Relaxed structures from a DFT study of B2H6 adsorbed on Si(100)-(2×1), with one NH2 and one H on each dimer, and every NH2 on the same side of the row

They can include metastable forms and reference structures, such as a clean host or a free molecule. Learned potentials proposed many of the starting structures, and made any amorphous part.

A slab (B2H34N4Si56), relaxed in r2SCAN+rVV10 with the first 32 atoms held:
96
Lattice="10.8715 0 0 0 10.8715 0 0 0 32" pbc="T T F"
H 0.806 0.806 5.006
H 6.239 0.804 5
H 1.912 1.912 5.006
H 7.35 1.914 5
H 3.524 3.524 5.006
H 8.957 3.522 5
H 4.63 4.63 5.006
H 10.068 4.632 5
H 0.804 6.239 5
H 6.242 6.242 5.006
H 7.348 7.348 5.006
H 1.914 7.35 5
H 3.522 8.957 5
H 8.959 8.959 5.006
H 4.632 10.068 5
H 10.066 10.066 5.006
Si 0 0 5.928
Si 5.436 0 5.928
Si 2.718 2.718 5.928
Si 8.154 2.718 5.928
Si 0 5.436 5.928
Si 5.436 5.436 5.928
Si 2.718 8.154 5.928
Si 8.154 8.154 5.928
Si 4.077 1.359 7.287
Si 9.513 1.359 7.287
Si 1.359 4.077 7.287
Si 6.795 4.077 7.287
Si 4.077 6.795 7.287
Si 9.513 6.795 7.287
Si 1.359 9.513 7.287
Si 6.795 9.513 7.287
Si 8.131 0.024 8.643
Si 5.458 2.699 8.644
Si 10.848 2.741 8.644
Si 8.173 5.415 8.645
Si 2.695 5.459 8.644
Si 0.025 8.131 8.643
Si 5.413 8.176 8.645
Si 2.742 10.846 8.642
Si 1.36 1.355 9.915
Si 4.079 4.082 9.924
Si 6.791 6.794 9.925
Si 9.513 9.512 9.917
Si 6.795 1.361 10.079
Si 9.511 4.079 10.081
Si 1.362 6.796 10.082
Si 4.074 9.508 10.084
Si 2.727 2.707 11.23
Si 8.161 8.149 11.235
Si 0.006 10.864 11.234
Si 5.431 5.442 11.254
Si 8.156 2.716 11.48
Si 0.003 5.436 11.477
Si 2.728 8.14 11.489
Si 5.444 10.864 11.473
Si 9.597 1.287 12.719
Si 4.01 1.419 12.718
Si 1.433 3.992 12.707
Si 6.727 4.15 12.729
Si 9.446 6.867 12.73
Si 6.885 9.445 12.718
Si 1.29 9.577 12.721
Si 4.155 6.723 12.765
Si 2.204 0.51 13.92
Si 4.933 3.216 13.933
Si 7.653 5.941 13.945
Si 10.362 8.667 13.942
Si 0.489 2.235 13.963
Si 3.204 4.904 13.963
Si 5.971 7.671 13.973
Si 8.666 10.392 13.967
H 2.59 0.12 15.314
H 5.309 2.841 15.335
H 8.02 5.572 15.349
H 10.742 8.288 15.341
N 10.842 2.767 15.527
N 8.345 0.045 15.599
N 2.65 5.132 15.609
N 5.737 8.189 15.625
H 7.843 0.92 15.686
H 1.844 5.734 15.729
H 5.096 8.956 15.783
H 10.372 2.092 16.117
H 0.619 3.328 16.065
H 7.906 10.229 16.2
H 3.342 5.372 16.307
H 5.589 7.478 16.327
H 2.945 2.445 16.968
H 4.178 0.898 17.465
B 3.155 1.423 17.772
H 2.147 0.807 17.898
H 4.145 3.767 17.96
B 3.133 3.149 18.062
H 2.114 3.668 18.386
H 3.356 2.128 18.862

A slab (B2H34N4Si56), relaxed in r2SCAN+rVV10 with the first 32 atoms held:
96
Lattice="10.8715 0 0 0 10.8715 0 0 0 32" pbc="T T F"
H 0.806 0.806 5.006
H 6.239 0.804 5
H 1.912 1.912 5.006
H 7.35 1.914 5
H 3.524 3.524 5.006
H 8.957 3.522 5
H 4.63 4.63 5.006
H 10.068 4.632 5
H 0.804 6.239 5
H 6.242 6.242 5.006
H 7.348 7.348 5.006
H 1.914 7.35 5
H 3.522 8.957 5
H 8.959 8.959 5.006
H 4.632 10.068 5
H 10.066 10.066 5.006
Si 0 0 5.928
Si 5.436 0 5.928
Si 2.718 2.718 5.928
Si 8.154 2.718 5.928
Si 0 5.436 5.928
Si 5.436 5.436 5.928
Si 2.718 8.154 5.928
Si 8.154 8.154 5.928
Si 4.077 1.359 7.287
Si 9.513 1.359 7.287
Si 1.359 4.077 7.287
Si 6.795 4.077 7.287
Si 4.077 6.795 7.287
Si 9.513 6.795 7.287
Si 1.359 9.513 7.287
Si 6.795 9.513 7.287
Si 8.13 0.024 8.643
Si 5.456 2.696 8.644
Si 10.849 2.742 8.645
Si 8.178 5.415 8.643
Si 2.695 5.458 8.644
Si 0.023 8.129 8.643
Si 5.413 8.178 8.644
Si 2.741 10.851 8.644
Si 1.362 1.363 9.921
Si 4.075 4.077 9.922
Si 6.797 6.797 9.919
Si 9.511 9.51 9.916
Si 6.793 1.36 10.08
Si 9.515 4.08 10.083
Si 1.357 6.792 10.083
Si 4.077 9.513 10.082
Si 2.719 2.719 11.248
Si 5.442 5.434 11.234
Si 8.157 8.153 11.241
Si 0.006 10.865 11.227
Si 8.158 2.715 11.475
Si 0.007 5.429 11.49
Si 2.724 8.144 11.476
Si 5.443 10.866 11.481
Si 9.604 1.291 12.71
Si 4.011 1.427 12.726
Si 6.729 4.148 12.722
Si 4.171 6.731 12.723
Si 9.441 6.865 12.729
Si 6.886 9.45 12.734
Si 1.289 9.577 12.715
Si 1.451 4.014 12.75
Si 2.208 0.501 13.925
Si 4.935 3.223 13.938
Si 7.641 5.945 13.941
Si 10.364 8.664 13.938
Si 0.509 2.225 13.965
Si 3.255 4.957 13.978
Si 5.952 7.675 13.974
Si 8.68 10.396 13.967
H 2.586 0.103 15.319
H 5.324 2.85 15.335
H 8.021 5.563 15.339
H 10.747 8.291 15.338
N 8.393 0.044 15.609
N 0.142 2.665 15.614
N 2.994 5.467 15.622
N 5.632 8.166 15.613
H 7.816 0.87 15.715
H 5.167 9.056 15.738
H 10.676 3.605 15.774
H 2.443 6.305 15.761
H 10.429 2.01 16.122
H 5.189 7.474 16.205
H 8.058 10.204 16.247
H 2.706 4.763 16.29
H 2.118 1.817 17.142
H 4.118 1.567 17.441
B 3.055 1.264 17.88
H 2.766 0.129 18.086
H 2.176 3.65 18.053
B 1.886 2.51 18.232
H 0.83 2.207 18.684
H 2.836 1.96 18.969

A slab (B2H34N4Si56), relaxed in r2SCAN+rVV10 with the first 32 atoms held:
96
Lattice="10.8715 0 0 0 10.8715 0 0 0 32" pbc="T T F"
H 0.806 0.806 5.006
H 6.239 0.804 5
H 1.912 1.912 5.006
H 7.35 1.914 5
H 3.524 3.524 5.006
H 8.957 3.522 5
H 4.63 4.63 5.006
H 10.068 4.632 5
H 0.804 6.239 5
H 6.242 6.242 5.006
H 7.348 7.348 5.006
H 1.914 7.35 5
H 3.522 8.957 5
H 8.959 8.959 5.006
H 4.632 10.068 5
H 10.066 10.066 5.006
Si 0 0 5.928
Si 5.436 0 5.928
Si 2.718 2.718 5.928
Si 8.154 2.718 5.928
Si 0 5.436 5.928
Si 5.436 5.436 5.928
Si 2.718 8.154 5.928
Si 8.154 8.154 5.928
Si 4.077 1.359 7.287
Si 9.513 1.359 7.287
Si 1.359 4.077 7.287
Si 6.795 4.077 7.287
Si 4.077 6.795 7.287
Si 9.513 6.795 7.287
Si 1.359 9.513 7.287
Si 6.795 9.513 7.287
Si 8.13 0.024 8.643
Si 5.455 2.696 8.643
Si 10.85 2.742 8.644
Si 8.178 5.415 8.643
Si 2.694 5.459 8.645
Si 0.023 8.129 8.643
Si 5.413 8.178 8.644
Si 2.741 10.851 8.644
Si 1.363 1.364 9.921
Si 4.074 4.077 9.923
Si 6.797 6.798 9.918
Si 9.512 9.509 9.916
Si 6.791 1.359 10.079
Si 9.516 4.081 10.082
Si 1.357 6.793 10.084
Si 4.076 9.513 10.082
Si 5.442 5.434 11.232
Si 8.156 8.154 11.241
Si 0.008 10.862 11.226
Si 2.717 2.722 11.251
Si 8.157 2.715 11.47
Si 0.008 5.431 11.491
Si 2.723 8.146 11.48
Si 5.44 10.866 11.482
Si 9.601 1.288 12.7
Si 4.007 1.427 12.729
Si 6.729 4.149 12.718
Si 4.171 6.728 12.721
Si 9.441 6.867 12.729
Si 6.884 9.45 12.734
Si 1.29 9.581 12.723
Si 1.45 4.018 12.756
Si 2.202 0.51 13.936
Si 4.94 3.22 13.936
Si 7.641 5.944 13.94
Si 10.362 8.666 13.94
Si 0.496 2.228 13.959
Si 3.26 4.957 13.984
Si 5.951 7.673 13.972
Si 8.678 10.398 13.965
H 2.575 0.133 15.338
H 5.338 2.841 15.328
H 8.019 5.562 15.338
H 10.741 8.292 15.341
N 8.393 0.053 15.606
N 0.097 2.666 15.6
N 3.016 5.478 15.627
N 5.629 8.16 15.612
H 7.81 0.875 15.709
H 10.598 3.595 15.749
H 5.168 9.052 15.736
H 2.435 6.295 15.767
H 10.396 1.994 16.1
H 5.178 7.468 16.198
H 8.064 10.213 16.248
H 2.774 4.777 16.316
H 2.177 2.337 17.143
H 4.061 3.018 17.561
B 3.231 2.244 17.921
H 3.483 1.091 18.068
H 1.398 3.992 18.084
B 1.615 2.83 18.224
H 0.773 2.085 18.607
H 2.675 2.696 19.014

A slab (B2H34N4Si56), relaxed in r2SCAN+rVV10 with the first 32 atoms held:
96
Lattice="10.8715 0 0 0 10.8715 0 0 0 32" pbc="T T F"
H 0.806 0.806 5.006
H 6.239 0.804 5
H 1.912 1.912 5.006
H 7.35 1.914 5
H 3.524 3.524 5.006
H 8.957 3.522 5
H 4.63 4.63 5.006
H 10.068 4.632 5
H 0.804 6.239 5
H 6.242 6.242 5.006
H 7.348 7.348 5.006
H 1.914 7.35 5
H 3.522 8.957 5
H 8.959 8.959 5.006
H 4.632 10.068 5
H 10.066 10.066 5.006
Si 0 0 5.928
Si 5.436 0 5.928
Si 2.718 2.718 5.928
Si 8.154 2.718 5.928
Si 0 5.436 5.928
Si 5.436 5.436 5.928
Si 2.718 8.154 5.928
Si 8.154 8.154 5.928
Si 4.077 1.359 7.287
Si 9.513 1.359 7.287
Si 1.359 4.077 7.287
Si 6.795 4.077 7.287
Si 4.077 6.795 7.287
Si 9.513 6.795 7.287
Si 1.359 9.513 7.287
Si 6.795 9.513 7.287
Si 8.13 0.023 8.643
Si 5.455 2.696 8.643
Si 10.85 2.742 8.644
Si 8.178 5.415 8.643
Si 2.694 5.459 8.645
Si 0.023 8.129 8.643
Si 5.413 8.178 8.644
Si 2.742 10.851 8.644
Si 1.363 1.364 9.921
Si 4.074 4.077 9.923
Si 6.797 6.797 9.919
Si 9.512 9.509 9.916
Si 6.791 1.359 10.079
Si 9.516 4.08 10.083
Si 1.357 6.793 10.084
Si 4.076 9.513 10.082
Si 2.717 2.722 11.25
Si 5.441 5.434 11.232
Si 8.156 8.153 11.241
Si 0.009 10.861 11.226
Si 8.157 2.714 11.471
Si 0.008 5.43 11.491
Si 2.724 8.145 11.479
Si 5.441 10.866 11.482
Si 9.602 1.288 12.701
Si 4.006 1.427 12.727
Si 6.73 4.148 12.718
Si 4.171 6.728 12.722
Si 9.441 6.866 12.729
Si 6.885 9.45 12.735
Si 1.291 9.579 12.723
Si 1.451 4.017 12.756
Si 2.204 0.507 13.935
Si 4.94 3.219 13.935
Si 7.642 5.944 13.939
Si 10.363 8.664 13.94
Si 0.499 2.226 13.959
Si 3.26 4.955 13.985
Si 5.952 7.672 13.972
Si 8.68 10.397 13.966
H 2.579 0.13 15.337
H 5.34 2.835 15.325
H 8.021 5.561 15.337
H 10.743 8.289 15.34
N 8.397 0.051 15.607
N 0.104 2.66 15.602
N 3.013 5.476 15.628
N 5.631 8.161 15.612
H 7.818 0.875 15.712
H 5.173 9.054 15.736
H 10.626 3.596 15.76
H 2.437 6.297 15.767
H 10.392 1.997 16.1
H 5.177 7.471 16.198
H 8.066 10.212 16.249
H 2.768 4.776 16.317
H 2.202 2.308 17.122
H 4.065 3.008 17.603
B 3.24 2.212 17.92
H 3.504 1.058 18.036
H 1.402 3.945 18.093
B 1.613 2.779 18.201
H 0.763 2.022 18.541
H 2.652 2.613 19.014
